Relaxed surfaces of Sr3CaMn2O8 (P4mm)

Miller indices refer to the conventional cell with roughly a = 3.8 Å, c = 12.4 Å. A slab's termination, or an adsorbate's site, needn't be the most stable one. Unless it was free, the lattice is the bulk crystal's, which may come from another functional.

A (001) slab (2 Ca, 4 Mn, 16 O and 6 Sr atoms), relaxed in r2SCAN+U with the first 8 atoms held:
28
Lattice="5.3252 0 0 0 5.3252 0 0 0 25.364" pbc="T T F"
Ca 2.663 0 11.357
Ca 0 2.663 11.357
O 0 0 11.541
O 2.663 2.663 11.541
O 2.663 0 13.748
O 0 2.663 13.748
Sr 0 0 13.927
Sr 2.663 2.663 13.927
O 0 0 7.706
O 2.663 2.663 7.706
Sr 2.663 0 7.852
Sr 0 2.663 7.852
Mn 0 0 9.639
Mn 2.663 2.663 9.639
O 1.331 1.331 9.663
O 3.994 1.331 9.663
O 1.331 3.994 9.663
O 3.994 3.994 9.663
Mn 2.663 0 15.731
O 1.331 1.331 15.744
O 3.994 1.331 15.744
Mn 0 2.663 15.731
O 1.331 3.994 15.744
O 3.994 3.994 15.744
Sr 0 0 17.518
Sr 2.663 2.663 17.518
O 2.663 0 17.659
O 0 2.663 17.659

A (110) slab (4 Ca, 8 Mn, 32 O and 12 Sr atoms), relaxed in r2SCAN+U:
56
Lattice="5.3252 0 0 0 12.336 0 0 0 26.0504" pbc="T T F"
O 3.821 1.81 7.873
O 4.244 8.198 8.06
Mn 5.116 1.791 9.035
O 0.041 3.685 9.003
Sr 2.671 3.674 9.002
Sr 0 6.184 8.959
O 2.706 6.174 9.04
O 0.002 12.216 9.045
Sr 2.652 12.283 8.988
Mn 2.863 8.086 9.134
Ca 0.025 9.859 9.233
O 2.531 9.92 9.184
O 1.467 1.799 10.219
O 1.114 8.001 10.182
O 4.105 1.821 10.495
O 3.786 8.124 10.657
Sr 0.015 0.029 11.708
Mn 2.625 1.799 11.662
Sr 0.02 3.609 11.69
O 2.66 3.742 11.652
O 5.307 6.086 11.671
Sr 2.651 6.204 11.694
Mn 0.045 8.029 11.694
Ca 2.615 9.821 11.741
O 0.056 9.955 11.699
O 2.67 12.175 11.671
O 1.501 8.06 12.846
O 1.279 1.817 12.942
O 3.942 1.817 13.106
O 4.164 8.06 13.202
Sr 2.677 0.029 14.34
Ca 5.277 9.821 14.306
O 2.719 9.955 14.349
Mn 5.287 1.799 14.386
Sr 2.682 3.609 14.358
O 5.323 3.741 14.397
O 2.644 6.086 14.377
Sr 5.314 6.204 14.355
Mn 2.708 8.029 14.354
O 0.008 12.175 14.377
O 1.123 8.125 15.391
O 1.442 1.821 15.553
O 4.129 1.799 15.829
O 3.776 8 15.866
Ca 2.688 9.859 16.815
Mn 0.201 8.085 16.914
O 5.192 9.92 16.865
Mn 2.453 1.791 17.014
Sr 0.009 3.674 17.046
O 2.704 3.685 17.045
O 0.044 6.174 17.007
O 2.664 12.216 17.004
Sr 2.663 6.184 17.089
Sr 5.314 12.283 17.06
O 1.582 8.198 17.988
O 1.158 1.81 18.175

A (100) slab (6 Ca, 12 Mn, 48 O and 18 Sr atoms), relaxed in r2SCAN+U with the first 28 atoms held:
84
Lattice="7.531 0 0 0 12.336 0 0 0 24.8137" pbc="T T F"
O 0 1.805 11.465
Mn 1.883 1.794 11.465
O 3.765 1.805 11.465
Mn 5.648 1.794 11.465
O 1.883 3.745 11.465
O 5.648 3.745 11.465
Sr 1.883 6.252 11.465
Sr 5.648 6.252 11.465
O 0 8.096 11.465
O 3.765 8.096 11.465
Ca 1.883 9.774 11.465
Ca 5.648 9.774 11.465
O 1.883 12.164 11.465
O 5.648 12.164 11.465
Sr 0 0.008 13.348
Sr 3.765 0.008 13.348
O 1.883 1.805 13.348
O 5.648 1.805 13.348
Sr 0 3.61 13.348
Sr 3.765 3.61 13.348
O 0 6.117 13.348
O 3.765 6.117 13.348
Mn 0 8.069 13.348
O 1.883 8.096 13.348
Mn 3.765 8.069 13.348
O 5.648 8.096 13.348
O 0 9.958 13.348
O 3.765 9.958 13.348
O 3.731 1.783 7.426
O 7.497 1.783 7.426
Mn 1.834 1.773 7.525
Mn 5.599 1.773 7.525
O 0.006 8.099 7.606
O 3.772 8.099 7.606
O 1.936 3.713 7.666
O 5.702 3.713 7.666
O 1.918 12.166 7.719
O 5.683 12.166 7.719
Sr 1.897 6.194 7.765
Sr 5.663 6.194 7.765
Ca 1.899 9.888 7.95
Ca 5.664 9.888 7.95
Sr 3.761 0.092 9.548
Sr 7.527 0.092 9.548
Sr 3.763 3.528 9.528
Sr 7.528 3.528 9.528
O 0.01 6.109 9.455
O 3.775 6.109 9.455
Mn 0.008 8.062 9.476
O 1.89 8.085 9.544
Mn 3.773 8.062 9.476
O 5.656 8.085 9.544
O 0.011 9.97 9.485
O 3.776 9.97 9.485
O 1.874 1.811 9.637
O 5.64 1.811 9.637
O 0 8.049 15.217
O 3.765 8.049 15.217
O 0 1.821 15.289
Mn 1.883 1.809 15.311
O 3.766 1.821 15.289
Mn 5.648 1.809 15.311
O 1.883 3.757 15.325
O 5.648 3.757 15.325
Sr 1.883 6.257 15.271
Sr 5.648 6.257 15.271
Ca 1.883 9.773 15.321
Ca 5.649 9.773 15.321
O 1.883 12.187 15.34
O 5.649 12.187 15.34
O 0.001 9.942 16.911
O 3.766 9.942 16.911
Sr 0 3.675 17.031
Sr 3.766 3.675 17.031
O 0 6.141 17.018
O 3.765 6.141 17.018
Mn 0 8.044 16.992
Mn 3.766 8.044 16.992
Sr 0 12.319 17.029
Sr 3.766 12.319 17.029
O 1.884 8.081 17.13
O 5.649 8.081 17.13
O 1.883 1.833 17.227
O 5.649 1.833 17.227

A (210) slab (14 Ca, 28 Mn, 112 O and 42 Sr atoms), relaxed in r2SCAN+U with the first 84 atoms held:
196
Lattice="12.336 0 0 0 16.8398 0 0 0 26.3459" pbc="T T F"
O 1.805 2.526 11.068
O 8.096 2.526 11.068
Sr 0.008 6.736 11.068
Sr 3.61 6.736 11.068
O 6.117 6.736 11.068
Mn 8.069 6.736 11.068
O 9.958 6.736 11.068
O 1.805 10.946 11.068
O 8.096 10.946 11.068
Sr 0.008 15.156 11.068
Sr 3.61 15.156 11.068
O 6.117 15.156 11.068
Mn 8.069 15.156 11.068
O 9.958 15.156 11.068
O 1.805 0 11.91
O 8.096 0 11.91
Mn 1.794 4.21 11.91
O 3.745 4.21 11.91
Sr 6.252 4.21 11.91
Ca 9.774 4.21 11.91
O 12.164 4.21 11.91
O 1.805 8.42 11.91
O 8.096 8.42 11.91
Mn 1.794 12.63 11.91
O 3.745 12.63 11.91
Sr 6.252 12.63 11.91
Ca 9.774 12.63 11.91
O 12.164 12.63 11.91
Sr 0.008 1.684 12.752
Sr 3.61 1.684 12.752
O 6.117 1.684 12.752
Mn 8.069 1.684 12.752
O 9.958 1.684 12.752
O 1.805 5.894 12.752
O 8.096 5.894 12.752
Sr 0.008 10.104 12.752
Sr 3.61 10.104 12.752
O 6.117 10.104 12.752
Mn 8.069 10.104 12.752
O 9.958 10.104 12.752
O 1.805 14.314 12.752
O 8.096 14.314 12.752
O 1.805 3.368 13.594
O 8.096 3.368 13.594
Mn 1.794 7.578 13.594
O 3.745 7.578 13.594
Sr 6.252 7.578 13.594
Ca 9.774 7.578 13.594
O 12.164 7.578 13.594
O 1.805 11.788 13.594
O 8.096 11.788 13.594
Mn 1.794 15.998 13.594
O 3.745 15.998 13.594
Sr 6.252 15.998 13.594
Ca 9.774 15.998 13.594
O 12.164 15.998 13.594
O 1.805 0.842 14.436
O 8.096 0.842 14.436
Sr 0.008 5.052 14.436
Sr 3.61 5.052 14.436
O 6.117 5.052 14.436
Mn 8.069 5.052 14.436
O 9.958 5.052 14.436
O 1.805 9.262 14.436
O 8.096 9.262 14.436
Sr 0.008 13.472 14.436
Sr 3.61 13.472 14.436
O 6.117 13.472 14.436
Mn 8.069 13.472 14.436
O 9.958 13.472 14.436
Mn 1.794 2.526 15.278
O 3.745 2.526 15.278
Sr 6.252 2.526 15.278
Ca 9.774 2.526 15.278
O 12.164 2.526 15.278
O 1.805 6.736 15.278
O 8.096 6.736 15.278
Mn 1.794 10.946 15.278
O 3.745 10.946 15.278
Sr 6.252 10.946 15.278
Ca 9.774 10.946 15.278
O 12.164 10.946 15.278
O 1.805 15.156 15.278
O 8.096 15.156 15.278
O 9.75 7.961 7.441
O 9.75 16.381 7.441
O 1.823 4.354 7.663
O 6.267 8.304 7.695
O 1.823 12.774 7.663
O 6.267 16.724 7.695
O 8.157 4.459 7.83
O 8.157 12.879 7.83
Mn 8.098 0.056 7.892
Sr 12.144 8.333 7.861
Sr 3.793 8.38 7.865
Mn 8.098 8.476 7.892
Sr 3.793 16.8 7.865
Sr 12.144 16.753 7.861
O 1.815 1.61 8.439
O 1.815 10.03 8.439
Sr 6.241 5.78 8.549
O 3.725 6.01 8.515
O 12.206 5.98 8.536
Sr 6.241 14.2 8.549
O 3.725 14.43 8.515
O 12.206 14.4 8.536
O 8.257 1.639 8.592
Mn 1.805 5.784 8.58
O 8.257 10.059 8.592
Mn 1.805 14.204 8.58
Ca 9.82 5.778 8.686
Ca 9.82 14.197 8.686
O 1.796 7.636 9.242
O 1.796 16.056 9.242
Sr 0.058 3.391 9.291
Sr 3.59 3.394 9.298
Mn 8.095 3.459 9.297
O 8.101 7.419 9.314
Sr 0.058 11.811 9.291
Sr 3.59 11.814 9.298
Mn 8.095 11.879 9.297
O 8.101 15.839 9.314
O 6.103 3.407 9.421
O 6.103 11.827 9.421
O 10.01 3.477 9.559
O 10.01 11.897 9.559
Mn 1.801 0.855 10.112
O 3.772 0.855 10.128
O 12.119 0.858 10.112
Mn 1.801 9.275 10.112
O 3.772 9.275 10.128
O 12.119 9.278 10.112
Sr 6.285 0.955 10.226
O 1.819 5.088 10.236
Sr 6.285 9.374 10.226
O 1.819 13.508 10.236
O 8.061 5.037 10.329
O 8.061 13.457 10.329
Ca 9.781 1.053 10.392
Ca 9.781 9.473 10.392
O 8.096 4.121 16.067
O 1.801 4.2 16.078
Sr 0.043 8.308 16.086
Sr 3.594 8.306 16.098
O 8.096 12.541 16.067
O 1.801 12.62 16.078
Sr 0.043 16.728 16.086
Sr 3.594 16.725 16.098
O 9.982 0.015 16.169
O 6.077 8.389 16.224
Mn 8.051 8.41 16.214
O 9.982 8.435 16.169
O 6.077 16.809 16.224
Mn 8.051 16.83 16.214
O 3.787 5.836 16.895
O 12.113 5.844 16.899
Ca 9.755 5.908 16.931
O 3.787 14.256 16.895
Ca 9.755 14.328 16.931
O 12.113 14.264 16.899
O 1.814 1.788 17.036
Sr 6.296 5.868 17.043
O 1.814 10.208 17.036
Sr 6.296 14.288 17.043
O 8.019 1.621 17.079
Mn 1.806 5.813 17.074
O 8.019 10.041 17.079
Mn 1.806 14.233 17.074
Mn 8.091 3.478 17.734
Mn 8.091 11.898 17.734
O 9.938 3.145 17.75
Sr 3.644 3.483 17.808
Sr 12.318 3.488 17.809
O 9.938 11.565 17.75
Sr 3.644 11.903 17.808
Sr 12.318 11.908 17.809
O 6.168 3.299 17.858
O 1.828 7.557 17.856
O 8.122 7.672 17.891
O 6.168 11.719 17.858
O 1.828 15.977 17.856
O 8.122 16.091 17.891
Ca 9.982 0.887 18.259
Ca 9.982 9.307 18.259
Mn 1.788 0.741 18.467
Sr 6.079 0.903 18.488
O 8.192 4.992 18.52
Mn 1.788 9.161 18.467
Sr 6.079 9.323 18.488
O 8.192 13.412 18.52
O 1.821 4.874 18.571
O 1.821 13.294 18.571
O 12.315 1.008 18.69
O 12.315 9.428 18.69
O 3.574 1.058 18.768
O 3.574 9.478 18.768
